Relaxed structures from a DFT study of Sc in place of Al at the 180° domain wall on (11-20) in wurtzite AlN

They can include metastable forms and reference structures, such as a clean host or a free molecule. Learned potentials proposed many of the starting structures, and made any amorphous part.

The defect with the wall at one place (Al119N120Sc), relaxed in r2SCAN+rVV10:
240
Lattice="9.9454 0 0 0 10.7515 0 -0.0003 2.6871 23.3518" pbc="T T T"
N 2.795 2.966 0.815
Al 4.71 2.978 0.82
N 7.767 2.967 0.814
Al 9.682 2.978 0.819
N 0.309 4.74 0.815
Al 2.224 4.729 0.821
N 5.281 4.741 0.816
Al 7.196 4.729 0.82
N 2.795 8.342 0.816
N 7.767 8.342 0.816
Al 4.71 8.354 0.821
Al 9.682 8.354 0.821
N 0.309 10.116 0.81
Al 2.224 10.105 0.819
N 5.281 10.117 0.814
Al 7.195 10.105 0.819
N 2.807 0.274 2.342
Al 4.696 0.272 2.339
N 7.779 0.275 2.342
Al 9.669 0.273 2.332
N 0.32 2.057 2.342
Al 2.21 2.059 2.34
N 5.293 2.057 2.345
Al 7.182 2.059 2.338
N 2.807 5.65 2.345
Al 4.696 5.648 2.341
N 7.779 5.65 2.345
Al 9.669 5.648 2.338
N 0.321 7.432 2.342
Al 2.21 7.434 2.34
N 5.293 7.433 2.346
Al 7.182 7.434 2.34
N 2.802 2.957 3.893
Al 4.699 2.958 3.895
N 7.775 2.958 3.89
Al 9.672 2.959 3.891
N 0.316 4.749 3.889
Al 2.214 4.748 3.895
N 5.288 4.75 3.894
Al 7.186 4.749 3.894
N 2.803 8.332 3.892
Al 4.7 8.333 3.896
N 7.776 8.333 3.892
Al 9.673 8.333 3.89
N 0.318 10.123 3.877
Al 2.215 10.124 3.891
N 5.289 10.125 3.892
Al 7.185 10.124 3.89
N 0.317 2.059 5.438
Al 2.215 2.06 5.443
N 5.289 2.062 5.445
Al 7.186 2.062 5.439
N 2.803 5.645 5.444
Al 4.701 5.644 5.445
N 7.776 5.646 5.443
Al 9.674 5.643 5.439
N 0.318 7.433 5.435
Al 2.215 7.436 5.442
N 5.29 7.436 5.446
Al 7.188 7.437 5.443
N 2.807 11.022 5.438
Al 4.703 11.021 5.443
N 7.774 11.023 5.436
Al 9.672 11.021 5.419
N 2.8 2.954 6.998
Al 4.696 2.957 6.994
N 7.776 2.956 6.989
Al 9.674 2.954 6.987
N 0.316 4.741 6.986
Al 2.214 4.746 6.993
N 5.288 4.749 6.998
Al 7.184 4.747 6.99
N 2.804 8.332 6.994
Al 4.701 8.334 6.994
N 7.779 8.334 6.993
Al 9.678 8.334 6.981
N 0.322 10.125 6.951
Al 2.218 10.125 6.985
N 5.292 10.125 6.996
Al 7.187 10.124 6.985
N 5.291 2.059 8.545
Al 7.178 2.06 8.538
N 2.809 5.644 8.544
Al 9.668 5.643 8.53
N 7.777 5.65 8.538
N 0.326 7.409 8.516
Al 2.215 7.429 8.545
N 5.295 7.436 8.546
Al 7.183 7.435 8.543
N 2.819 11.026 8.536
N 7.783 11.027 8.534
Al 9.673 11.017 8.494
N 0.316 2.06 8.55
Al 2.214 2.058 8.557
Al 4.696 5.65 8.551
Al 4.707 11.024 8.553
N 0.34 10.036 9.931
Al 9.687 8.308 10.04
Al 2.238 10.09 10.05
N 2.804 2.966 10.085
Al 4.719 2.982 10.075
N 7.739 2.979 10.058
Al 9.656 3.025 10.054
Al 2.225 4.731 10.075
Al 7.186 4.745 10.068
N 0.31 4.77 10.067
N 5.276 4.752 10.084
N 2.811 8.328 10.074
N 7.772 8.33 10.076
Al 4.722 8.352 10.08
N 5.31 10.12 10.087
Al 7.22 10.101 10.065
Al 2.907 2.035 11.717
N 4.839 2.056 11.715
Al 7.84 2.107 11.72
N 9.737 2.232 11.722
Al 0.408 5.669 11.722
N 2.323 5.651 11.716
Al 5.383 5.667 11.724
N 7.301 5.652 11.715
Al 2.897 7.416 11.718
N 4.813 7.43 11.718
Al 7.871 7.42 11.723
N 9.788 7.44 11.718
Sc 0.253 11.028 11.706
N 2.371 11.012 11.688
Al 5.407 11.041 11.722
N 7.388 11.03 11.717
N 2.321 2.96 13.249
Al 2.909 4.75 13.246
Al 2.915 10.12 13.238
Al 0.428 3.003 13.267
Al 5.387 2.967 13.256
N 7.271 2.977 13.269
N 4.797 4.753 13.252
Al 7.884 4.759 13.255
N 9.774 4.78 13.272
Al 0.423 8.3 13.285
N 2.317 8.33 13.254
Al 5.389 8.327 13.251
N 7.273 8.318 13.257
N 4.819 10.124 13.252
Al 7.854 10.099 13.305
N 9.72 10.033 13.415
Al 2.901 2.06 14.806
N 4.796 2.065 14.806
Al 7.876 2.064 14.809
N 9.778 2.061 14.804
Al 0.425 5.643 14.827
N 2.321 5.641 14.807
Al 5.389 5.646 14.809
N 7.284 5.644 14.81
Al 2.906 7.435 14.81
N 4.8 7.438 14.809
Al 7.879 7.431 14.815
N 9.775 7.415 14.834
N 2.321 11.016 14.802
Al 5.381 11.026 14.816
N 7.272 11.03 14.827
Al 0.42 11.012 14.855
Al 0.417 2.953 16.364
N 2.314 2.955 16.358
Al 5.391 2.957 16.358
N 7.289 2.957 16.361
Al 2.906 4.746 16.358
N 4.803 4.748 16.358
Al 7.877 4.748 16.36
N 9.775 4.741 16.367
Al 0.415 8.333 16.37
N 2.314 8.333 16.359
Al 5.391 8.334 16.358
N 7.289 8.336 16.36
Al 2.904 10.123 16.36
N 4.799 10.124 16.362
Al 7.878 10.128 16.371
N 9.774 10.125 16.401
Al 2.905 2.061 17.91
N 4.802 2.061 17.909
Al 7.877 2.061 17.913
Al 0.418 5.643 17.914
N 2.316 5.644 17.909
Al 5.391 5.645 17.909
N 7.289 5.646 17.91
Al 2.904 7.436 17.91
N 4.802 7.436 17.909
Al 7.878 7.437 17.912
N 9.774 7.433 17.918
Al 0.421 11.022 17.933
N 2.318 11.022 17.913
Al 5.389 11.021 17.913
N 7.285 11.023 17.918
N 9.774 12.811 17.915
Al 0.419 2.959 19.461
N 2.317 2.957 19.46
Al 5.392 2.958 19.458
N 7.289 2.958 19.462
Al 2.906 4.748 19.458
N 4.803 4.749 19.46
Al 7.878 4.749 19.459
N 9.775 4.748 19.464
Al 0.419 8.333 19.463
N 2.317 8.332 19.461
Al 5.392 8.333 19.458
N 7.289 8.333 19.462
Al 2.907 10.123 19.461
N 4.803 10.124 19.462
Al 7.878 10.124 19.464
N 9.775 10.123 19.475
Al 0.423 5.647 21.015
N 2.313 5.649 21.008
Al 5.396 5.647 21.013
N 7.285 5.649 21.008
Al 2.909 7.434 21.013
N 4.799 7.432 21.008
Al 7.882 7.434 21.014
N 9.772 7.431 21.012
Al 0.423 11.024 21.021
N 2.314 11.025 21.01
Al 5.395 11.023 21.015
N 7.285 11.026 21.012
Al 2.91 12.81 21.012
N 4.799 12.808 21.007
Al 7.882 12.81 21.014
N 9.772 12.808 21.009
Al 0.411 2.978 22.531
N 2.325 2.966 22.537
Al 5.382 2.978 22.532
N 7.296 2.966 22.538
Al 2.897 4.729 22.532
N 4.811 4.74 22.538
Al 7.868 4.729 22.532
N 9.783 4.74 22.538
N 2.325 8.341 22.538
N 7.296 8.341 22.538
Al 0.41 8.353 22.534
Al 5.382 8.353 22.533
Al 2.897 10.104 22.534
N 4.811 10.116 22.539
Al 7.868 10.104 22.535
N 9.783 10.115 22.542

The defect with the wall at one place (Al119N120Sc), relaxed in r2SCAN+rVV10:
240
Lattice="9.9454 0 0 0 10.7515 0 -0.0003 2.6871 23.3518" pbc="T T T"
N 2.804 2.967 0.816
Al 4.718 2.978 0.822
N 7.775 2.967 0.817
Al 9.69 2.979 0.821
N 0.317 4.74 0.817
Al 2.232 4.729 0.822
N 5.289 4.741 0.817
Al 7.204 4.729 0.822
N 2.804 8.342 0.818
N 7.775 8.342 0.818
Al 4.718 8.354 0.823
Al 9.69 8.354 0.823
N 0.317 10.116 0.813
Al 2.232 10.105 0.82
N 5.289 10.117 0.816
Al 7.203 10.105 0.821
N 2.815 0.275 2.343
Al 4.705 0.273 2.34
N 7.786 0.275 2.345
Al 9.676 0.273 2.334
N 0.328 2.057 2.344
Al 2.218 2.059 2.34
N 5.301 2.058 2.347
Al 7.191 2.059 2.341
Al 4.705 5.648 2.342
N 7.787 5.65 2.347
Al 9.677 5.648 2.34
N 2.815 5.65 2.347
N 0.328 7.432 2.345
Al 2.218 7.435 2.341
N 5.301 7.433 2.347
Al 7.19 7.435 2.342
N 2.811 2.958 3.893
Al 4.708 2.959 3.897
N 7.783 2.958 3.894
Al 9.68 2.959 3.893
N 0.324 4.749 3.891
Al 2.222 4.749 3.896
N 5.297 4.75 3.895
Al 7.194 4.749 3.897
N 2.811 8.334 3.894
Al 4.708 8.334 3.897
N 7.783 8.333 3.895
Al 9.681 8.333 3.892
N 0.325 10.124 3.88
Al 2.222 10.125 3.891
N 5.297 10.125 3.892
Al 7.193 10.124 3.894
N 0.325 2.06 5.439
Al 2.223 2.062 5.442
N 5.298 2.062 5.446
Al 7.194 2.062 5.444
N 2.811 5.646 5.445
Al 4.709 5.645 5.446
N 7.784 5.645 5.446
Al 9.682 5.643 5.441
N 0.325 7.434 5.437
Al 2.222 7.438 5.443
N 5.298 7.437 5.446
Al 7.196 7.437 5.445
N 2.815 11.023 5.437
Al 4.711 11.021 5.442
N 7.782 11.022 5.442
Al 9.679 11.023 5.422
N 2.811 2.958 6.994
Al 4.709 2.957 6.997
N 7.785 2.955 6.997
Al 9.683 2.953 6.99
N 0.325 4.741 6.987
Al 2.223 4.749 6.995
N 5.297 4.748 6.997
Al 7.194 4.747 6.996
N 2.811 8.336 6.995
Al 4.709 8.334 6.997
N 7.786 8.333 6.996
Al 9.685 8.333 6.985
N 0.326 10.126 6.954
Al 2.222 10.128 6.984
N 5.301 10.124 6.993
Al 7.196 10.124 6.995
Al 2.223 2.065 8.546
N 5.303 2.066 8.549
Al 7.198 2.061 8.549
N 2.815 5.644 8.544
Al 4.711 5.646 8.546
N 7.779 5.641 8.548
Al 9.675 5.643 8.528
N 0.325 7.415 8.521
Al 2.221 7.431 8.54
N 5.299 7.438 8.546
Al 7.194 7.435 8.545
N 2.828 11.03 8.528
Al 4.718 11.027 8.539
Al 9.68 11.012 8.5
N 0.321 2.061 8.551
N 7.779 11.017 8.553
N 0.38 10.033 9.94
N 2.828 2.977 10.086
Al 4.713 2.968 10.098
N 7.779 2.96 10.105
Al 9.672 3.003 10.088
N 0.325 4.78 10.083
Al 2.216 4.759 10.1
N 5.302 4.753 10.103
Al 7.191 4.751 10.109
N 2.827 8.319 10.098
Al 4.711 8.327 10.104
N 7.782 8.331 10.102
Al 9.677 8.3 10.07
Al 2.245 10.099 10.05
N 5.281 10.124 10.103
Al 7.185 10.12 10.116
Al 7.193 2.035 11.638
Al 2.26 2.106 11.635
N 5.261 2.056 11.64
N 0.362 2.232 11.633
N 2.798 5.652 11.64
Al 4.716 5.667 11.631
N 7.776 5.652 11.639
Al 9.692 5.669 11.633
N 0.311 7.44 11.637
Al 2.229 7.42 11.632
N 5.287 7.43 11.636
Al 7.203 7.416 11.637
N 2.712 11.03 11.638
Al 4.692 11.041 11.633
Sc 9.847 11.028 11.65
N 7.728 11.012 11.667
Al 0.443 3.024 13.301
N 2.361 2.979 13.297
Al 5.381 2.982 13.28
N 7.296 2.966 13.27
Al 2.914 4.745 13.287
Al 7.875 4.731 13.28
N 4.824 4.752 13.271
N 9.79 4.77 13.288
Al 0.413 8.308 13.315
N 2.328 8.33 13.279
N 7.289 8.328 13.282
Al 5.377 8.352 13.275
Al 2.88 10.101 13.29
N 4.789 10.12 13.267
Al 7.862 10.089 13.306
N 9.759 10.036 13.424
Al 2.921 2.059 14.817
N 4.809 2.058 14.81
Al 7.886 2.058 14.798
N 9.783 2.06 14.804
Al 0.431 5.643 14.825
Al 5.404 5.649 14.805
N 7.291 5.644 14.811
N 2.323 5.65 14.817
Al 2.916 7.434 14.812
N 4.805 7.435 14.809
Al 7.885 7.429 14.811
N 9.774 7.409 14.839
N 2.317 11.026 14.821
Al 5.393 11.023 14.802
N 7.28 11.025 14.82
Al 0.426 11.017 14.861
Al 0.426 2.953 16.368
N 2.324 2.956 16.366
Al 5.403 2.957 16.361
N 7.3 2.954 16.357
Al 2.915 4.747 16.365
N 4.812 4.748 16.358
Al 7.886 4.745 16.362
N 9.784 4.741 16.369
Al 0.421 8.333 16.374
N 2.321 8.334 16.362
Al 5.399 8.334 16.361
N 7.296 8.332 16.362
Al 2.913 10.123 16.37
N 4.808 10.125 16.359
Al 7.882 10.125 16.37
N 9.778 10.125 16.404
Al 2.914 2.061 17.915
N 4.811 2.061 17.91
Al 0.426 5.642 17.916
N 2.324 5.645 17.913
Al 5.399 5.644 17.91
N 7.297 5.644 17.91
Al 2.911 7.437 17.913
N 4.809 7.436 17.91
Al 7.885 7.436 17.913
N 9.782 7.432 17.92
Al 0.427 11.021 17.936
N 2.326 11.022 17.919
Al 5.397 11.02 17.912
N 7.293 11.022 17.917
Al 7.885 12.811 17.912
N 9.783 12.81 17.917
Al 0.427 2.958 19.463
N 2.325 2.957 19.464
Al 5.401 2.958 19.459
N 7.298 2.957 19.462
Al 2.914 4.748 19.461
N 4.811 4.749 19.461
Al 7.886 4.748 19.46
N 9.784 4.748 19.466
Al 0.427 8.332 19.466
N 2.324 8.332 19.464
Al 5.4 8.333 19.46
N 7.297 8.332 19.463
Al 2.915 10.123 19.465
N 4.811 10.124 19.463
Al 7.885 10.123 19.464
N 9.782 10.123 19.478
Al 0.431 5.647 21.017
N 2.321 5.649 21.01
Al 5.404 5.647 21.014
N 7.293 5.649 21.01
Al 2.917 7.434 21.016
N 4.807 7.432 21.01
Al 7.89 7.433 21.016
N 9.779 7.431 21.014
Al 0.431 11.023 21.023
N 2.321 11.025 21.013
Al 5.404 11.023 21.015
N 7.293 11.025 21.013
Al 2.918 12.81 21.016
N 4.808 12.808 21.009
Al 7.89 12.81 21.015
N 9.78 12.808 21.011
Al 0.418 2.978 22.533
N 2.333 2.966 22.539
Al 5.39 2.977 22.534
N 7.305 2.966 22.539
Al 2.905 4.729 22.534
N 4.819 4.74 22.539
Al 7.876 4.728 22.534
N 9.791 4.74 22.54
N 2.333 8.341 22.541
N 7.305 8.341 22.54
Al 0.418 8.353 22.536
Al 5.39 8.353 22.535
Al 2.905 10.104 22.536
N 4.819 10.115 22.54
Al 7.876 10.104 22.536
N 9.791 10.115 22.544

The defect with the wall at one place (Al119N120Sc), relaxed in r2SCAN+rVV10:
240
Lattice="9.9454 0 0 0 10.7515 0 -0.0003 2.6871 23.3518" pbc="T T T"
N 2.803 2.966 0.817
Al 4.718 2.978 0.823
N 7.775 2.966 0.817
Al 9.69 2.978 0.822
N 0.317 4.741 0.817
Al 2.232 4.729 0.823
N 5.289 4.741 0.818
Al 7.204 4.729 0.823
N 2.803 8.342 0.819
N 7.775 8.342 0.818
Al 4.718 8.354 0.824
Al 9.69 8.354 0.823
N 0.317 10.116 0.813
Al 2.231 10.105 0.821
N 5.289 10.117 0.816
Al 7.203 10.105 0.821
N 2.814 0.275 2.345
Al 4.704 0.273 2.341
N 7.786 0.274 2.345
Al 9.676 0.273 2.336
N 0.327 2.057 2.346
Al 2.218 2.059 2.342
N 5.3 2.058 2.348
Al 7.19 2.059 2.342
N 2.814 5.65 2.348
Al 4.704 5.648 2.343
N 7.786 5.65 2.348
Al 9.676 5.648 2.341
N 0.328 7.432 2.345
Al 2.217 7.434 2.343
N 5.3 7.433 2.348
Al 7.19 7.434 2.343
N 2.809 2.958 3.895
Al 4.706 2.958 3.898
N 7.782 2.957 3.896
Al 9.679 2.959 3.895
N 0.323 4.749 3.893
Al 2.22 4.749 3.897
N 5.295 4.75 3.896
Al 7.192 4.749 3.898
N 2.809 8.333 3.895
Al 4.706 8.334 3.898
N 7.782 8.333 3.895
Al 9.679 8.333 3.894
N 0.323 10.124 3.883
Al 2.22 10.124 3.893
N 5.295 10.125 3.893
Al 7.192 10.124 3.894
N 0.323 2.06 5.442
Al 2.221 2.061 5.444
N 5.295 2.061 5.447
Al 7.192 2.062 5.446
N 2.809 5.646 5.447
Al 4.707 5.645 5.447
N 7.782 5.645 5.447
Al 9.68 5.643 5.442
N 0.323 7.433 5.439
Al 2.22 7.437 5.445
N 5.295 7.436 5.447
Al 7.193 7.436 5.446
N 2.811 11.022 5.44
Al 4.708 11.021 5.444
N 7.78 11.022 5.442
Al 9.677 11.022 5.426
N 2.808 2.956 6.997
Al 4.706 2.956 6.998
N 7.782 2.955 6.998
Al 9.679 2.954 6.993
N 0.323 4.742 6.99
Al 2.221 4.747 6.996
N 5.295 4.747 6.998
Al 7.191 4.747 6.997
N 2.808 8.335 6.997
Al 4.706 8.334 6.998
N 7.783 8.333 6.996
Al 9.681 8.333 6.987
N 0.322 10.125 6.962
Al 2.219 10.127 6.988
N 5.297 10.124 6.995
Al 7.192 10.124 6.993
N 2.812 5.644 8.546
Al 4.708 5.645 8.549
N 7.778 5.643 8.547
Al 9.675 5.643 8.533
N 0.322 7.418 8.525
Al 2.219 7.432 8.545
N 5.296 7.436 8.547
Al 7.192 7.435 8.546
N 2.817 11.028 8.535
Al 4.707 11.025 8.542
N 7.777 11.018 8.549
Al 9.679 11.012 8.509
N 0.318 2.061 8.553
Al 2.22 2.063 8.55
N 5.299 2.063 8.551
Al 7.196 2.062 8.552
N 0.369 10.049 9.97
N 2.817 2.968 10.092
Al 4.706 2.966 10.095
N 7.777 2.959 10.108
Al 9.678 2.998 10.091
N 0.321 4.781 10.089
Al 2.219 4.757 10.098
N 5.296 4.756 10.105
Al 7.191 4.753 10.102
N 2.816 8.314 10.102
Al 4.705 8.322 10.101
N 7.777 8.33 10.102
Al 9.678 8.303 10.072
Al 2.243 10.105 10.069
N 5.263 10.123 10.1
Al 7.162 10.118 10.094
Al 2.243 2.104 11.665
N 5.268 2.068 11.659
Al 7.159 2.069 11.665
N 0.375 2.223 11.659
N 2.809 5.647 11.658
Al 4.701 5.648 11.661
N 7.787 5.647 11.657
Al 9.678 5.653 11.66
N 0.321 7.442 11.656
Al 2.215 7.435 11.662
N 5.303 7.432 11.656
Al 7.192 7.433 11.662
N 2.757 11.025 11.661
Al 4.685 11.024 11.664
N 7.673 11.02 11.66
Sc 9.74 11.024 11.671
N 2.812 2.982 13.209
Al 4.719 2.989 13.195
N 7.77 2.966 13.194
Al 9.688 3.022 13.205
Al 2.227 4.742 13.194
Al 7.203 4.734 13.188
N 0.311 4.779 13.21
N 5.29 4.75 13.191
N 2.814 8.321 13.193
Al 4.718 8.339 13.189
N 7.766 8.333 13.199
Al 9.688 8.314 13.218
Al 2.259 10.086 13.231
N 5.247 10.116 13.205
Al 7.164 10.091 13.196
N 0.364 10.029 13.333
Al 7.875 2.032 14.828
N 9.795 2.049 14.823
Al 2.916 2.055 14.84
N 4.829 2.062 14.828
N 7.302 5.646 14.83
N 2.336 5.655 14.836
Al 5.39 5.662 14.835
Al 2.911 7.415 14.838
N 4.826 7.428 14.832
Al 7.865 7.41 14.842
N 2.363 11.043 14.85
Al 5.376 11.043 14.841
N 7.293 11.021 14.827
Al 0.42 5.668 14.852
N 9.774 7.412 14.854
Al 0.447 11.037 14.883
Al 0.432 2.957 16.358
N 2.323 2.963 16.366
Al 5.411 2.96 16.358
N 7.301 2.956 16.359
Al 2.92 4.747 16.36
N 4.81 4.744 16.362
Al 7.892 4.742 16.356
N 9.782 4.739 16.368
Al 0.429 8.337 16.36
N 2.322 8.34 16.36
Al 5.406 8.335 16.36
N 7.294 8.337 16.366
Al 2.926 10.123 16.372
N 4.812 10.12 16.371
Al 7.889 10.123 16.358
N 9.78 10.123 16.39
Al 2.917 2.062 17.915
N 4.814 2.062 17.91
N 9.787 2.06 17.913
Al 0.429 5.644 17.916
N 2.326 5.646 17.912
Al 5.402 5.646 17.913
N 7.3 5.644 17.909
Al 2.914 7.437 17.913
N 4.811 7.436 17.911
Al 7.89 7.435 17.915
N 9.787 7.436 17.915
Al 0.43 11.021 17.931
N 2.327 11.022 17.92
Al 5.404 11.022 17.918
N 7.3 11.021 17.913
Al 7.89 12.811 17.913
Al 0.43 2.958 19.461
N 2.327 2.958 19.463
Al 5.402 2.958 19.459
N 7.3 2.957 19.461
Al 2.916 4.749 19.46
N 4.814 4.749 19.462
Al 7.888 4.748 19.459
N 9.786 4.749 19.464
Al 0.429 8.332 19.463
N 2.327 8.333 19.463
Al 5.402 8.333 19.46
N 7.299 8.332 19.463
Al 2.917 10.124 19.466
N 4.814 10.124 19.465
Al 7.888 10.123 19.462
N 9.785 10.123 19.473
Al 0.432 5.648 21.016
N 2.322 5.649 21.01
Al 5.405 5.647 21.015
N 7.295 5.649 21.009
Al 2.919 7.434 21.016
N 4.809 7.432 21.011
Al 7.891 7.434 21.016
N 9.781 7.432 21.012
Al 0.433 11.024 21.021
N 2.323 11.026 21.014
Al 5.405 11.023 21.017
N 7.295 11.025 21.012
Al 2.919 12.81 21.016
N 4.809 12.808 21.009
Al 7.891 12.81 21.015
N 9.782 12.808 21.01
Al 0.419 2.978 22.533
N 2.334 2.966 22.54
Al 5.391 2.978 22.534
N 7.306 2.965 22.539
Al 2.905 4.729 22.535
N 4.82 4.741 22.54
Al 7.877 4.728 22.535
N 9.792 4.74 22.54
N 2.333 8.341 22.541
N 7.305 8.341 22.541
Al 0.418 8.353 22.536
Al 5.391 8.353 22.536
Al 2.905 10.104 22.537
N 4.82 10.116 22.542
Al 7.877 10.104 22.536
N 9.792 10.115 22.543

The defect with the wall at one place (Al119N120Sc), relaxed in r2SCAN+rVV10:
240
Lattice="9.9454 0 0 0 10.7515 0 -0.0003 2.6871 23.3518" pbc="T T T"
N 2.803 2.966 0.816
Al 4.717 2.978 0.823
N 7.775 2.966 0.817
Al 9.69 2.979 0.822
N 0.316 4.741 0.817
Al 2.231 4.729 0.823
N 5.288 4.741 0.818
Al 7.203 4.729 0.823
N 2.803 8.342 0.818
N 7.774 8.342 0.819
Al 4.717 8.354 0.824
Al 9.689 8.354 0.823
N 0.316 10.116 0.813
Al 2.231 10.105 0.821
N 5.288 10.117 0.816
Al 7.203 10.105 0.822
N 2.814 0.275 2.344
Al 4.703 0.273 2.341
N 7.785 0.274 2.345
Al 9.676 0.273 2.336
N 0.327 2.058 2.345
Al 2.217 2.059 2.341
N 5.3 2.058 2.348
Al 7.19 2.059 2.342
N 2.814 5.65 2.348
Al 4.704 5.648 2.343
N 7.786 5.65 2.348
Al 9.676 5.648 2.341
N 0.327 7.432 2.345
Al 2.217 7.435 2.342
N 5.3 7.433 2.348
Al 7.189 7.434 2.343
N 2.809 2.958 3.894
Al 4.707 2.959 3.898
N 7.782 2.958 3.895
Al 9.679 2.959 3.895
N 0.323 4.749 3.893
Al 2.22 4.749 3.897
N 5.296 4.75 3.896
Al 7.193 4.749 3.898
N 2.809 8.333 3.895
Al 4.707 8.334 3.898
N 7.782 8.333 3.896
Al 9.68 8.333 3.894
N 0.323 10.124 3.883
Al 2.221 10.124 3.893
N 5.296 10.125 3.893
Al 7.192 10.124 3.895
N 0.324 2.06 5.442
Al 2.222 2.061 5.444
N 5.296 2.061 5.447
Al 7.193 2.062 5.446
N 2.81 5.646 5.447
Al 4.707 5.645 5.447
N 7.782 5.645 5.447
Al 9.681 5.643 5.443
N 0.324 7.434 5.44
Al 2.221 7.437 5.445
N 5.296 7.437 5.448
Al 7.194 7.437 5.446
N 2.812 11.022 5.44
Al 4.708 11.021 5.443
N 7.781 11.023 5.442
Al 9.678 11.022 5.426
N 2.809 2.957 6.996
Al 4.707 2.957 6.998
N 7.783 2.956 6.998
Al 9.68 2.954 6.993
N 0.324 4.742 6.991
Al 2.222 4.748 6.997
N 5.296 4.748 6.998
Al 7.192 4.747 6.997
N 2.809 8.335 6.997
Al 4.707 8.334 6.998
N 7.784 8.334 6.997
Al 9.682 8.333 6.987
N 0.323 10.125 6.961
Al 2.22 10.127 6.988
N 5.298 10.125 6.994
Al 7.194 10.124 6.993
Al 2.221 2.063 8.549
N 2.814 5.644 8.546
Al 4.709 5.645 8.549
N 7.779 5.644 8.548
Al 9.676 5.644 8.533
N 0.324 7.418 8.525
Al 2.22 7.432 8.545
N 5.298 7.436 8.548
Al 7.193 7.436 8.546
N 2.819 11.028 8.534
Al 4.708 11.025 8.541
N 7.778 11.018 8.55
Al 9.68 11.013 8.507
N 0.319 2.062 8.553
N 5.301 2.064 8.551
Al 7.197 2.062 8.552
N 0.372 10.047 9.965
N 2.819 2.969 10.09
Al 4.708 2.966 10.097
N 7.779 2.961 10.107
Al 9.68 2.998 10.092
N 0.323 4.782 10.09
Al 2.221 4.759 10.1
N 5.298 4.756 10.105
Al 7.194 4.756 10.106
N 2.819 8.314 10.103
Al 4.709 8.321 10.104
N 7.779 8.332 10.102
Al 9.681 8.302 10.075
Al 2.247 10.105 10.069
N 5.265 10.122 10.099
Al 7.165 10.12 10.097
Al 2.247 2.105 11.659
N 5.265 2.072 11.661
Al 7.164 2.072 11.659
N 0.372 2.223 11.661
N 2.807 5.643 11.661
Al 4.706 5.646 11.659
N 7.785 5.645 11.662
Al 9.683 5.652 11.659
N 0.319 7.45 11.662
Al 2.22 7.437 11.66
N 5.301 7.437 11.661
Al 7.197 7.438 11.659
N 2.754 11.02 11.662
Al 4.692 11.021 11.659
N 7.676 11.019 11.662
Sc 9.749 11.018 11.663
N 2.822 2.974 13.228
Al 4.705 2.968 13.226
N 7.783 2.963 13.212
Al 9.677 3 13.231
N 0.327 4.777 13.228
Al 2.217 4.756 13.223
N 5.302 4.751 13.212
Al 7.191 4.752 13.218
N 2.822 8.318 13.218
Al 4.705 8.323 13.22
N 7.783 8.335 13.219
N 5.27 10.118 13.22
Al 7.162 10.117 13.23
Al 9.678 8.305 13.253
Al 2.244 10.103 13.259
N 0.379 10.043 13.363
Al 2.231 2.046 14.744
Al 7.21 2.04 14.742
N 0.311 2.054 14.746
N 5.297 2.056 14.746
Al 4.72 5.664 14.744
Al 7.202 7.413 14.748
N 7.77 5.649 14.753
N 2.808 5.653 14.752
Al 9.685 5.661 14.761
N 0.315 7.408 14.776
Al 2.229 7.412 14.751
N 5.291 7.427 14.751
N 2.818 11.042 14.764
Al 4.722 11.046 14.753
N 7.772 11.023 14.754
Al 9.693 11.034 14.791
Al 0.416 2.975 16.39
N 2.33 2.966 16.382
Al 5.394 2.975 16.385
N 7.308 2.96 16.381
Al 2.906 4.728 16.385
N 4.822 4.738 16.38
Al 7.871 4.725 16.39
N 9.785 4.734 16.389
N 2.333 8.347 16.381
N 7.304 8.337 16.383
Al 0.417 8.356 16.394
Al 5.39 8.351 16.387
Al 2.91 10.108 16.393
N 4.825 10.116 16.385
Al 7.866 10.101 16.397
N 9.777 10.114 16.417
Al 2.916 2.06 17.908
Al 0.43 5.646 17.909
N 2.321 5.649 17.91
Al 5.403 5.646 17.907
N 7.293 5.648 17.914
Al 2.916 7.436 17.907
N 4.806 7.432 17.912
Al 7.891 7.433 17.91
N 9.781 7.43 17.917
Al 0.431 11.023 17.925
N 2.322 11.026 17.917
Al 5.402 11.023 17.913
N 7.29 11.026 17.92
N 4.807 12.809 17.911
Al 7.89 12.809 17.91
N 9.78 12.807 17.916
Al 0.428 2.959 19.463
N 2.326 2.957 19.461
Al 5.401 2.958 19.46
N 7.298 2.956 19.462
Al 2.914 4.748 19.46
N 4.811 4.749 19.461
Al 7.887 4.747 19.462
N 9.785 4.749 19.463
Al 0.428 8.333 19.465
N 2.325 8.332 19.462
Al 5.401 8.333 19.461
N 7.298 8.331 19.462
Al 2.915 10.123 19.465
N 4.811 10.124 19.464
Al 7.887 10.123 19.466
N 9.784 10.124 19.473
Al 0.431 5.647 21.015
N 2.321 5.649 21.009
Al 5.403 5.647 21.014
N 7.293 5.649 21.01
Al 2.917 7.434 21.014
N 4.807 7.432 21.01
Al 7.889 7.434 21.015
N 9.78 7.431 21.012
Al 0.431 11.023 21.02
N 2.321 11.025 21.012
Al 5.403 11.023 21.016
N 7.293 11.025 21.013
Al 2.917 12.81 21.014
N 4.808 12.808 21.009
Al 7.889 12.81 21.015
N 9.78 12.808 21.01
Al 0.418 2.978 22.533
N 2.333 2.966 22.539
Al 5.39 2.977 22.534
N 7.304 2.966 22.54
Al 2.904 4.729 22.534
N 4.819 4.74 22.54
Al 7.876 4.728 22.535
N 9.791 4.74 22.54
N 2.332 8.341 22.54
N 7.304 8.341 22.541
Al 0.417 8.353 22.536
Al 5.39 8.353 22.535
Al 2.904 10.104 22.536
N 4.819 10.116 22.541
Al 7.876 10.104 22.537
N 9.791 10.115 22.543
